Relaxed structures: V5Mo

In V5Mo, every V atom was replaced by Ti or Nb. Each began in the structure of V5Mo, and the atoms and the lattice relaxed within its symmetry.

V5Mo (P-3m1), relaxed in r2SCAN (our DFT code):
{"group": "P-3m1", "cell": {"a": 4.251, "c": 5.22}, "sites": [["Mo", "1b", 0, 0, 0.5], ["V", "1a", 0, 0, 0], ["V", "2d", "1/3", "2/3", 0.1529], ["V", "2d", "1/3", "2/3", 0.6644]]}

V5Mo (P-3m1), relaxed in PBEsol (our DFT code):
{"group": "P-3m1", "cell": {"a": 4.223, "c": 5.17}, "sites": [["Mo", "1b", 0, 0, 0.5], ["V", "1a", 0, 0, 0], ["V", "2d", "1/3", "2/3", 0.1553], ["V", "2d", "1/3", "2/3", 0.6657]]}

V5Mo (P-3m1), relaxed in LDA (VASP):
{"group": "P-3m1", "cell": {"a": 4.194, "c": 5.111}, "sites": [["Mo", "1b", 0, 0, 0.5], ["V", "1a", 0, 0, 0], ["V", "2d", "1/3", "2/3", 0.1558], ["V", "2d", "1/3", "2/3", 0.6667]]}

V5Mo (P-3m1), relaxed in r2SCAN+SOC (our DFT code):
{"group": "P-3m1", "cell": {"a": 4.252, "c": 5.217}, "sites": [["Mo", "1b", 0, 0, 0.5], ["V", "1a", 0, 0, 0], ["V", "2d", "1/3", "2/3", 0.153], ["V", "2d", "1/3", "2/3", 0.6645]]}

V5Mo (P-3m1), relaxed in MS0 (VASP):
{"group": "P-3m1", "cell": {"a": 4.145, "c": 5.491}, "sites": [["Mo", "1b", 0, 0, 0.5], ["V", "1a", 0, 0, 0], ["V", "2d", "1/3", "2/3", 0.1573], ["V", "2d", "1/3", "2/3", 0.6644]]}

V5Mo (P-3m1), relaxed in HSE06 (our DFT code) (doubtful: it relaxed to a cell whose proportions differ from the given one's by over 8%):
{"group": "P-3m1", "cell": {"a": 4.094, "c": 5.552}, "sites": [["Mo", "1b", 0, 0, 0.5], ["V", "1a", 0, 0, 0], ["V", "2d", "1/3", "2/3", 0.1542], ["V", "2d", "1/3", "2/3", 0.6621]]}

V5Mo (P-3m1), relaxed in WC (SIESTA):
{"group": "P-3m1", "cell": {"a": 4.243, "c": 5.195}, "sites": [["Mo", "1b", 0, 0, 0.5], ["V", "1a", 0, 0, 0], ["V", "2d", "1/3", "2/3", 0.1556], ["V", "2d", "1/3", "2/3", 0.6664]]}

Ti5Mo (P-3m1), unstable to distortion according to a learned potential, relaxed in r2SCAN (our DFT code):
{"group": "P-3m1", "cell": {"a": 4.512, "c": 5.645}, "sites": [["Mo", "1b", 0, 0, 0.5], ["Ti", "1a", 0, 0, 0], ["Ti", "2d", "1/3", "2/3", 0.1443], ["Ti", "2d", "1/3", "2/3", 0.6475]]}

Ti5Mo (P-3m1), unstable to distortion according to a learned potential, relaxed in PBEsol (our DFT code):
{"group": "P-3m1", "cell": {"a": 4.459, "c": 5.589}, "sites": [["Mo", "1b", 0, 0, 0.5], ["Ti", "1a", 0, 0, 0], ["Ti", "2d", "1/3", "2/3", 0.1447], ["Ti", "2d", "1/3", "2/3", 0.648]]}

Ti5Mo (P-3m1), unstable to distortion according to a learned potential, relaxed in LDA (VASP):
{"group": "P-3m1", "cell": {"a": 4.393, "c": 5.561}, "sites": [["Mo", "1b", 0, 0, 0.5], ["Ti", "1a", 0, 0, 0], ["Ti", "2d", "1/3", "2/3", 0.1426], ["Ti", "2d", "1/3", "2/3", 0.6488]]}

Ti5Mo (P-3m1), unstable to distortion according to a learned potential, relaxed in r2SCAN+SOC (our DFT code):
{"group": "P-3m1", "cell": {"a": 4.514, "c": 5.643}, "sites": [["Mo", "1b", 0, 0, 0.5], ["Ti", "1a", 0, 0, 0], ["Ti", "2d", "1/3", "2/3", 0.1446], ["Ti", "2d", "1/3", "2/3", 0.6473]]}

Ti5Mo (P-3m1), unstable to distortion according to a learned potential, relaxed in MS0 (VASP):
{"group": "P-3m1", "cell": {"a": 4.518, "c": 5.651}, "sites": [["Mo", "1b", 0, 0, 0.5], ["Ti", "1a", 0, 0, 0], ["Ti", "2d", "1/3", "2/3", 0.142], ["Ti", "2d", "1/3", "2/3", 0.6456]]}

Ti5Mo (P-3m1), unstable to distortion according to a learned potential, relaxed in HSE06 (our DFT code):
{"group": "P-3m1", "cell": {"a": 4.465, "c": 5.742}, "sites": [["Mo", "1b", 0, 0, 0.5], ["Ti", "1a", 0, 0, 0], ["Ti", "2d", "1/3", "2/3", 0.1386], ["Ti", "2d", "1/3", "2/3", 0.6485]]}

Nb5Mo (P-3m1), relaxed in PBEsol (our DFT code):
{"group": "P-3m1", "cell": {"a": 4.586, "c": 5.626}, "sites": [["Mo", "1b", 0, 0, 0.5], ["Nb", "1a", 0, 0, 0], ["Nb", "2d", "1/3", "2/3", 0.1658], ["Nb", "2d", "1/3", "2/3", 0.6612]]}

Nb5Mo (P-3m1), relaxed in LDA (VASP):
{"group": "P-3m1", "cell": {"a": 4.58, "c": 5.597}, "sites": [["Mo", "1b", 0, 0, 0.5], ["Nb", "1a", 0, 0, 0], ["Nb", "2d", "1/3", "2/3", 0.1661], ["Nb", "2d", "1/3", "2/3", 0.661]]}

Nb5Mo (P-3m1), relaxed in r2SCAN+SOC (our DFT code):
{"group": "P-3m1", "cell": {"a": 4.623, "c": 5.687}, "sites": [["Mo", "1b", 0, 0, 0.5], ["Nb", "1a", 0, 0, 0], ["Nb", "2d", "1/3", "2/3", 0.1642], ["Nb", "2d", "1/3", "2/3", 0.6599]]}

Nb5Mo (P-3m1), relaxed in MS0 (VASP):
{"group": "P-3m1", "cell": {"a": 4.593, "c": 5.693}, "sites": [["Mo", "1b", 0, 0, 0.5], ["Nb", "1a", 0, 0, 0], ["Nb", "2d", "1/3", "2/3", 0.1648], ["Nb", "2d", "1/3", "2/3", 0.6602]]}

Nb5Mo (P-3m1), relaxed in HSE06 (our DFT code):
{"group": "P-3m1", "cell": {"a": 4.67, "c": 5.507}, "sites": [["Mo", "1b", 0, 0, 0.5], ["Nb", "1a", 0, 0, 0], ["Nb", "2d", "1/3", "2/3", 0.1603], ["Nb", "2d", "1/3", "2/3", 0.6582]]}

Nb5Mo (P-3m1), relaxed in WC (SIESTA):
{"group": "P-3m1", "cell": {"a": 4.597, "c": 5.658}, "sites": [["Mo", "1b", 0, 0, 0.5], ["Nb", "1a", 0, 0, 0], ["Nb", "2d", "1/3", "2/3", 0.1656], ["Nb", "2d", "1/3", "2/3", 0.6612]]}

Ti5Mo (P-3m1), held on the lattice of V5Mo, relaxed in r2SCAN (our DFT code):
{"group": "P-3m1", "cell": {"a": 4.251, "c": 5.22}, "sites": [["Mo", "1b", 0, 0, 0.5], ["Ti", "1a", 0, 0, 0], ["Ti", "2d", "1/3", "2/3", 0.1461], ["Ti", "2d", "1/3", "2/3", 0.6517]]}

Ti5Mo (P-3m1), held on the lattice of V5Mo, relaxed in PBEsol (our DFT code):
{"group": "P-3m1", "cell": {"a": 4.223, "c": 5.169}, "sites": [["Mo", "1b", 0, 0, 0.5], ["Ti", "1a", 0, 0, 0], ["Ti", "2d", "1/3", "2/3", 0.1477], ["Ti", "2d", "1/3", "2/3", 0.6521]]}

Ti5Mo (P-3m1), held on the lattice of V5Mo, relaxed in LDA (VASP):
{"group": "P-3m1", "cell": {"a": 4.194, "c": 5.112}, "sites": [["Mo", "1b", 0, 0, 0.5], ["Ti", "1a", 0, 0, 0], ["Ti", "2d", "1/3", "2/3", 0.1473], ["Ti", "2d", "1/3", "2/3", 0.6524]]}

Ti5Mo (P-3m1), held on the lattice of V5Mo, relaxed in r2SCAN+SOC (our DFT code):
{"group": "P-3m1", "cell": {"a": 4.252, "c": 5.217}, "sites": [["Mo", "1b", 0, 0, 0.5], ["Ti", "1a", 0, 0, 0], ["Ti", "2d", "1/3", "2/3", 0.1463], ["Ti", "2d", "1/3", "2/3", 0.6517]]}

Ti5Mo (P-3m1), held on the lattice of V5Mo, relaxed in MS0 (VASP):
{"group": "P-3m1", "cell": {"a": 4.144, "c": 5.492}, "sites": [["Mo", "1b", 0, 0, 0.5], ["Ti", "1a", 0, 0, 0], ["Ti", "2d", "1/3", "2/3", 0.1419], ["Ti", "2d", "1/3", "2/3", 0.6554]]}

Ti5Mo (P-3m1), held on the lattice of V5Mo, relaxed in HSE06 (our DFT code) (doubtful: it relaxed to a cell whose proportions differ from the given one's by over 8%):
{"group": "P-3m1", "cell": {"a": 4.095, "c": 5.545}, "sites": [["Mo", "1b", 0, 0, 0.5], ["Ti", "1a", 0, 0, 0], ["Ti", "2d", "1/3", "2/3", 0.1382], ["Ti", "2d", "1/3", "2/3", 0.656]]}
